Relaxed point defects in ThPI (R-3m)

Each is one defect in a periodic cell, named by the atoms that it adds and removes. Nearby atoms may have rearranged, and its site needn't be the most stable one. Unless it was free, the lattice is the bulk crystal's, which may come from another functional.

Si in place of one P atom (I16P15SiTh16, charge +1), relaxed in r2SCAN+rVV10:
48
Lattice="-9.3427 -8.091 0 9.3427 -8.091 0 2.3357 -6.7425 10.892" pbc="T T T"
I 6.811 -9.571 1.499
I 0.072 -13.426 1.58
I -6.903 -9.41 1.55
I -0.064 -5.451 1.614
I 4.672 -5.344 1.627
I 2.278 -9.54 1.669
I -2.403 -9.423 1.684
I 4.447 -13.615 1.767
Th -0.147 -16.258 3.243
Th 2.312 -4.055 3.636
Th 6.956 -12.187 3.702
Th -2.353 -12.124 3.667
Th -0.038 -8.111 3.716
Th 4.616 -8.126 3.664
Th 2.257 -12.228 3.868
Th -4.798 -8.11 3.866
P -2.328 -14.868 4.232
P 9.305 -10.753 4.23
P -4.695 -10.795 4.41
P -0.014 -10.809 4.444
P 4.618 -10.832 4.397
P -2.403 -6.786 4.423
P 2.309 -6.744 4.356
P 1.966 -15.041 4.719
Si 0.381 -15.956 6.11
P -6.986 -12.138 6.443
P -2.333 -12.106 6.477
P 7.078 -12.101 6.497
P 0.02 -8.102 6.534
P 4.736 -8.054 6.471
P 4.665 -16.133 6.66
P 2.39 -12.158 6.662
Th 0.099 -18.799 7.038
Th -2.224 -14.788 7.039
Th 7.066 -14.799 7.235
Th -4.675 -10.789 7.227
Th 4.746 -10.74 7.196
Th 2.371 -6.74 7.177
Th 0.018 -10.792 7.255
Th 2.461 -14.758 7.621
I -2.105 -17.398 9.123
I -4.624 -13.49 9.217
I 9.409 -13.408 9.233
I 2.287 -17.575 9.329
I -2.34 -9.487 9.268
I 2.397 -9.394 9.282
I -0.092 -13.489 9.354
I 4.867 -13.356 9.396

Si in place of one P atom (I16P15SiTh16, charge +3), relaxed in r2SCAN+rVV10:
48
Lattice="-9.3427 -8.091 0 9.3427 -8.091 0 2.3357 -6.7425 10.892" pbc="T T T"
I 0.092 -13.222 1.463
I 6.791 -9.68 1.49
I -6.929 -9.455 1.575
I 2.294 -9.513 1.707
I -2.4 -9.351 1.708
I 4.55 -5.273 1.655
I 4.551 -13.55 1.794
I -0.049 -5.198 1.768
Th -0.218 -16.062 2.913
Th -2.368 -12.08 3.647
Th 4.579 -8.098 3.644
Th 2.28 -12.211 3.835
Th -4.731 -8.076 3.826
Th -0.032 -8.068 3.76
Th 2.303 -3.96 3.793
Th 7.013 -12.06 3.862
P -2.331 -14.849 4.149
P -0.001 -10.795 4.437
P 2.309 -6.682 4.406
P -4.689 -10.762 4.46
P 4.631 -10.812 4.453
P -2.382 -6.695 4.463
P 1.916 -15.095 4.624
P 9.355 -10.289 4.623
Si 0.395 -16.407 5.741
P 4.732 -8.099 6.448
P -2.323 -12.185 6.457
P 4.687 -16.183 6.615
P -7.012 -12.153 6.589
P 2.388 -12.21 6.622
P 7.111 -12.121 6.639
P 0.023 -8.117 6.565
Th -2.24 -14.886 6.941
Th 0.012 -10.825 7.241
Th 2.39 -6.785 7.227
Th 7.053 -14.854 7.283
Th -4.635 -10.834 7.269
Th 4.721 -10.78 7.261
Th 0.09 -18.964 7.454
Th 2.465 -14.842 7.454
I -2.187 -17.363 9.203
I -0.073 -13.663 9.203
I -4.53 -13.578 9.203
I -2.339 -9.535 9.294
I 2.399 -9.45 9.283
I 2.318 -17.482 9.381
I 4.738 -13.461 9.386
I 9.402 -13.549 9.399

Si in place of one P atom (I16P15SiTh16, atomic moments summing to 0.5 μB), loosely relaxed in r2SCAN+rVV10:
48
Lattice="-9.3427 -8.091 0 9.3427 -8.091 0 2.3357 -6.7425 10.892" pbc="T T T"
I 6.834 -9.545 1.527
I 0.063 -13.424 1.583
I -6.911 -9.408 1.56
I -0.041 -5.447 1.619
I 4.66 -5.345 1.63
I 4.523 -13.579 1.709
I 2.284 -9.52 1.665
I -2.381 -9.427 1.676
Th -0.118 -16.235 3.314
Th 6.968 -12.174 3.702
Th -2.358 -12.126 3.689
Th -0.029 -8.118 3.722
Th 4.618 -8.122 3.677
Th 2.316 -4.04 3.664
Th 2.292 -12.254 3.838
Th -4.791 -8.067 3.84
P -2.347 -14.862 4.238
P 9.307 -10.76 4.241
P -4.692 -10.774 4.4
P -0.002 -10.822 4.424
P 4.628 -10.826 4.392
P -2.376 -6.774 4.417
P 2.308 -6.736 4.363
P 2.06 -14.999 4.663
Si 0.317 -15.986 6.136
P -7.016 -12.121 6.47
P -2.341 -12.144 6.495
P 7.062 -12.102 6.501
P 0.023 -8.113 6.537
P 4.713 -8.059 6.48
P 4.688 -16.146 6.644
P 2.382 -12.148 6.641
Th 0.054 -18.741 7.062
Th -2.203 -14.859 7.058
Th 7.07 -14.799 7.225
Th -4.678 -10.799 7.21
Th 0.004 -10.811 7.233
Th 4.734 -10.743 7.196
Th 2.363 -6.729 7.18
Th 2.445 -14.776 7.536
I -2.195 -17.444 9.196
I -4.642 -13.494 9.225
I 9.394 -13.419 9.244
I 2.291 -17.557 9.324
I -0.078 -13.505 9.344
I -2.34 -9.491 9.27
I 2.38 -9.404 9.285
I 4.842 -13.384 9.365

Si in place of one P atom (I16P15SiTh16, charge +2, atomic moments summing to 0.5 μB), loosely relaxed in r2SCAN+rVV10:
48
Lattice="-9.3427 -8.091 0 9.3427 -8.091 0 2.3357 -6.7425 10.892" pbc="T T T"
I 0.08 -13.248 1.497
I 6.838 -9.643 1.542
I -6.915 -9.471 1.571
I 2.302 -9.496 1.7
I -2.384 -9.362 1.709
I 4.554 -5.28 1.662
I 4.611 -13.517 1.753
I -0.032 -5.18 1.768
Th -0.157 -16.058 2.961
Th -2.37 -12.093 3.673
Th 4.584 -8.088 3.658
Th 2.308 -12.233 3.818
Th -0.028 -8.075 3.763
Th -4.733 -8.043 3.804
Th 2.301 -3.94 3.819
Th 7.032 -12.038 3.867
P -2.319 -14.866 4.161
P 0.005 -10.808 4.42
P 4.641 -10.805 4.448
P 2.303 -6.674 4.408
P -4.685 -10.745 4.453
P -2.365 -6.678 4.454
P 1.986 -15.067 4.552
P 9.368 -10.278 4.623
Si 0.298 -16.435 5.828
P -2.332 -12.221 6.476
P 4.71 -8.101 6.459
P 4.702 -16.194 6.602
P 2.376 -12.205 6.608
P -7.035 -12.136 6.609
P 7.098 -12.112 6.642
P 0.016 -8.127 6.563
Th -2.225 -14.952 6.966
Th 0 -10.842 7.219
Th 2.374 -6.772 7.225
Th 7.049 -14.843 7.271
Th -4.639 -10.845 7.254
Th 4.707 -10.787 7.256
Th 2.434 -14.865 7.359
Th 0.049 -18.912 7.472
I -0.061 -13.688 9.199
I -4.552 -13.579 9.221
I -2.239 -17.39 9.259
I 2.33 -17.448 9.344
I -2.344 -9.529 9.268
I 2.375 -9.456 9.277
I 9.395 -13.555 9.394
I 4.71 -13.483 9.364

Si in place of one P atom (I36P35SiTh36, charge -1), relaxed in r2SCAN+rVV10:
108
Lattice="-11.6784 -1.3485 -10.892 -4.6714 -10.7881 10.892 -11.6784 12.1366 0" pbc="T T T"
I -16.359 1.36 -9.267
I -18.682 5.388 -9.276
I -21 9.424 -9.276
Th -16.342 -1.34 -7.188
Th -11.678 -1.347 -7.21
Th -18.688 2.7 -7.196
Th -14.018 2.691 -7.188
Th -21.031 6.746 -7.192
Th -16.356 6.746 -7.193
P -11.679 -4.058 -6.524
P -18.691 0.005 -6.516
P -14.025 0.01 -6.522
P -9.33 0.008 -6.525
P -21.028 4.04 -6.519
P -11.678 4.044 -6.518
P -16.358 4.051 -6.517
P -18.687 8.092 -6.521
P -14.02 -5.411 -4.376
P -16.366 -1.347 -4.374
Si -11.678 -1.348 -4.395
P -6.991 -1.347 -4.378
P -23.358 2.685 -4.379
P -18.69 2.697 -4.378
P -14.026 2.712 -4.374
P -9.333 2.711 -4.376
P -21.017 6.727 -4.378
P -16.356 6.749 -4.375
Th -16.334 -4.038 -3.697
Th -11.679 -4.039 -3.688
Th -18.688 0.002 -3.697
Th -14.009 -0.001 -3.686
Th -9.347 -0.003 -3.688
Th -4.67 0.001 -3.699
Th -25.69 4.042 -3.698
Th -21.024 4.043 -3.699
Th -16.357 4.05 -3.698
Th -11.68 4.028 -3.698
Th -18.703 8.099 -3.7
Th -14.018 8.086 -3.698
I -16.351 -6.751 -1.622
I -11.677 -6.781 -1.616
I -18.696 -2.693 -1.621
I -14.055 -2.722 -1.604
I -9.305 -2.718 -1.607
I -25.691 1.339 -1.619
I -21.03 1.341 -1.614
I -16.381 1.367 -1.613
I -11.676 1.396 -1.606
I -6.974 1.366 -1.614
I -18.69 5.393 -1.617
I -14.015 5.403 -1.623
I -9.333 5.403 -1.622
I -16.341 9.446 -1.625
I -11.673 9.439 -1.625
I -16.352 -9.416 1.615
I -11.658 -9.438 1.622
I -18.693 -5.384 1.621
I -14.013 -5.386 1.624
I -9.334 -5.395 1.622
I -16.354 -1.35 1.624
I -11.68 -1.353 1.62
I -2.358 -1.358 1.62
I -21.011 -1.347 1.615
I -7.008 -1.348 1.617
I -18.683 2.699 1.624
I -14.02 2.688 1.625
I -9.345 2.689 1.618
I -16.354 6.734 1.619
I -11.683 6.723 1.619
Th -14.012 -8.099 3.701
Th -9.337 -8.089 3.697
Th -16.352 -4.054 3.701
Th -11.676 -4.049 3.697
Th -6.996 -4.04 3.698
Th -2.326 -4.042 3.702
Th -23.362 0.006 3.701
Th -18.687 -0.002 3.698
Th -14.015 -0.006 3.697
Th -9.337 -0.001 3.695
Th -16.347 4.047 3.698
Th -11.678 4.041 3.695
P -11.669 -6.742 4.374
P -7.001 -6.738 4.376
P -18.685 -2.698 4.376
P -14.014 -2.701 4.376
P -9.34 -2.699 4.375
P -4.668 -2.695 4.375
P -16.349 1.347 4.376
P -11.679 1.341 4.375
P -21.014 1.354 4.375
P -14.012 5.386 4.375
P -9.335 -8.089 6.515
P -16.351 -4.05 6.518
P -11.675 -4.045 6.515
P -7.001 -4.044 6.517
P -18.682 -0.003 6.516
P -14.015 -0.007 6.515
P -9.345 -0.005 6.514
P -16.35 4.041 6.515
Th -11.675 -6.745 7.194
Th -7.003 -6.74 7.194
Th -14.015 -2.706 7.193
Th -9.337 -2.7 7.193
Th -16.35 1.346 7.194
Th -11.678 1.343 7.194
I -6.996 -9.438 9.271
I -9.338 -5.391 9.273
I -11.675 -1.355 9.269
